Relaxed crystal structures

CsKAgTeBr (Cmc21), relaxed in r2SCAN+rVV10:
{"group": "Cmc2_1", "cell": {"a": 4.77, "b": 18.606, "c": 8.358}, "sites": [["K", "4a", 0, 0.1289, 0], ["Cs", "4a", 0, 0.5949, 0.4887], ["Ag", "4a", 0, 0.2462, 0.6609], ["Te", "4a", 0, 0.2537, 0.3297], ["Br", "4a", 0, -0.0031, 0.242]]}

CsKAgSeCl (Cmc21), relaxed in r2SCAN+rVV10:
{"group": "Cmc2_1", "cell": {"a": 4.526, "b": 17.83, "c": 7.928}, "sites": [["K", "4a", 0, 0.1286, 0], ["Cs", "4a", 0, 0.5958, 0.4876], ["Ag", "4a", 0, 0.2459, 0.6606], ["Se", "4a", 0, 0.255, 0.33], ["Cl", "4a", 0, -0.003, 0.2417]]}

CsKAgSeBr (Cmc21), relaxed in r2SCAN+rVV10:
{"group": "Cmc2_1", "cell": {"a": 4.538, "b": 18.457, "c": 8.02}, "sites": [["K", "4a", 0, 0.1331, 0], ["Cs", "4a", 0, 0.6022, 0.4878], ["Ag", "4a", 0, 0.2459, 0.6602], ["Se", "4a", 0, 0.2544, 0.3305], ["Br", "4a", 0, -0.0029, 0.2421]]}

CsRbAgSeCl (Cmc21), relaxed in optB86b-vdW:
{"group": "Cmc2_1", "cell": {"a": 4.507, "b": 18.688, "c": 8.049}, "sites": [["Rb", "4a", 0, 0.1282, 0], ["Cs", "4a", 0, 0.5962, 0.4922], ["Ag", "4a", 0, 0.2466, 0.6611], ["Se", "4a", 0, 0.2505, 0.3325], ["Cl", "4a", 0, -0.0022, 0.2442]]}

CsKAuTeCl (Cmc21), relaxed in r2SCAN:
{"group": "Cmc2_1", "cell": {"a": 4.707, "b": 18.513, "c": 8.214}, "sites": [["K", "4a", 0, 0.1234, 0], ["Cs", "4a", 0, 0.5905, 0.4948], ["Au", "4a", 0, 0.2489, 0.663], ["Te", "4a", 0, 0.2524, 0.3321], ["Cl", "4a", 0, -0.0014, 0.246]]}

CsKZnPH (Cmc21), relaxed in r2SCAN+rVV10:
{"group": "Cmc2_1", "cell": {"a": 4.084, "b": 17.905, "c": 7.06}, "sites": [["K", "4a", 0, 0.113, 0], ["Cs", "4a", 0, 0.5848, 0.4909], ["Zn", "4a", 0, 0.2475, 0.6637], ["P", "4a", 0, 0.2553, 0.3307], ["H", "4a", 0, -0.0011, 0.2451]]}

CsKZnPH (Cmc21), relaxed in r2SCAN:
{"group": "Cmc2_1", "cell": {"a": 4.103, "b": 18.153, "c": 7.087}, "sites": [["K", "4a", 0, 0.1138, 0], ["Cs", "4a", 0, 0.5853, 0.4918], ["Zn", "4a", 0, 0.2474, 0.6653], ["P", "4a", 0, 0.2556, 0.3322], ["H", "4a", 0, -0.0011, 0.2456]]}

CsRbAgTeBr (Cmc21), relaxed in r2SCAN+rVV10:
{"group": "Cmc2_1", "cell": {"a": 4.742, "b": 19.477, "c": 8.452}, "sites": [["Rb", "4a", 0, 0.1286, 0], ["Cs", "4a", 0, 0.596, 0.494], ["Ag", "4a", 0, 0.247, 0.6612], ["Te", "4a", 0, 0.2495, 0.332], ["Br", "4a", 0, -0.0022, 0.2447]]}

RbNaAgSeCl (Cmc21), relaxed in optB86b-vdW:
{"group": "Cmc2_1", "cell": {"a": 4.45, "b": 15.874, "c": 7.81}, "sites": [["Na", "4a", 0, 0.1248, 0], ["Rb", "4a", 0, 0.5914, 0.4978], ["Ag", "4a", 0, 0.2481, 0.681], ["Se", "4a", 0, 0.2672, 0.3548], ["Cl", "4a", 0, 0.0018, 0.2442]]}

KNaAgSeCl (Cmc21), relaxed in r2SCAN+rVV10:
{"group": "Cmc2_1", "cell": {"a": 4.431, "b": 15.118, "c": 7.677}, "sites": [["Na", "4a", 0, 0.1292, 0], ["K", "4a", 0, 0.5883, 0.4815], ["Ag", "4a", 0, 0.243, 0.6654], ["Se", "4a", 0, 0.2627, 0.3359], ["Cl", "4a", 0, -0.004, 0.2324]]}

CsNaAgSeCl (Cmc21), relaxed in r2SCAN+rVV10:
{"group": "Cmc2_1", "cell": {"a": 4.407, "b": 16.815, "c": 7.881}, "sites": [["Na", "4a", 0, 0.1138, 0], ["Cs", "4a", 0, 0.5997, 0.5113], ["Ag", "4a", 0, 0.2465, 0.7172], ["Se", "4a", 0, 0.2796, 0.399], ["Cl", "4a", 0, 0.0054, 0.2528]]}

Cs2AgSeCl (Cmc21), relaxed in optB86b-vdW:
{"group": "Cmc2_1", "cell": {"a": 4.42, "b": 19.254, "c": 7.99}, "sites": [["Cs", "4a", 0, 0.6096, 0], ["Cs", "4a", 0, 0.5951, 0.5063], ["Ag", "4a", 0, 0.2431, 0.159], ["Se", "4a", 0, 0.235, 0.8213], ["Cl", "4a", 0, 0.0047, 0.2524]]}

RbKAgSeCl (Cmc21), relaxed in r2SCAN+rVV10:
{"group": "Cmc2_1", "cell": {"a": 4.452, "b": 17.302, "c": 7.918}, "sites": [["K", "4a", 0, 0.129, 0], ["Rb", "4a", 0, 0.5938, 0.4888], ["Ag", "4a", 0, 0.2454, 0.6611], ["Se", "4a", 0, 0.2506, 0.3328], ["Cl", "4a", 0, -0.0042, 0.2396]]}

RbKAgSeCl (P63mc), relaxed in r2SCAN+rVV10:
{"group": "P6_3mc", "cell": {"a": 4.531, "c": 16.698}, "sites": [["Cl", "2a", 0, 0, 0], ["Rb", "2b", "1/3", "2/3", 0.6167], ["K", "2b", "1/3", "2/3", 0.8973], ["Ag", "2a", 0, 0, 0.2632], ["Se", "2b", "1/3", "2/3", 0.2621]]}

RbKAgSeCl (P4/nmm), relaxed in r2SCAN+rVV10:
{"group": "P4/nmm", "origin": 1, "cell": {"a": 4.513, "c": 14.548}, "sites": [["Ag", "2a", 0, 0, 0], ["Se", "2c", 0, 0.5, 0.1137], ["Rb", "2c", 0, 0.5, 0.8165], ["K", "2c", 0, 0.5, 0.3865], ["Cl", "2c", 0, 0.5, 0.598]]}
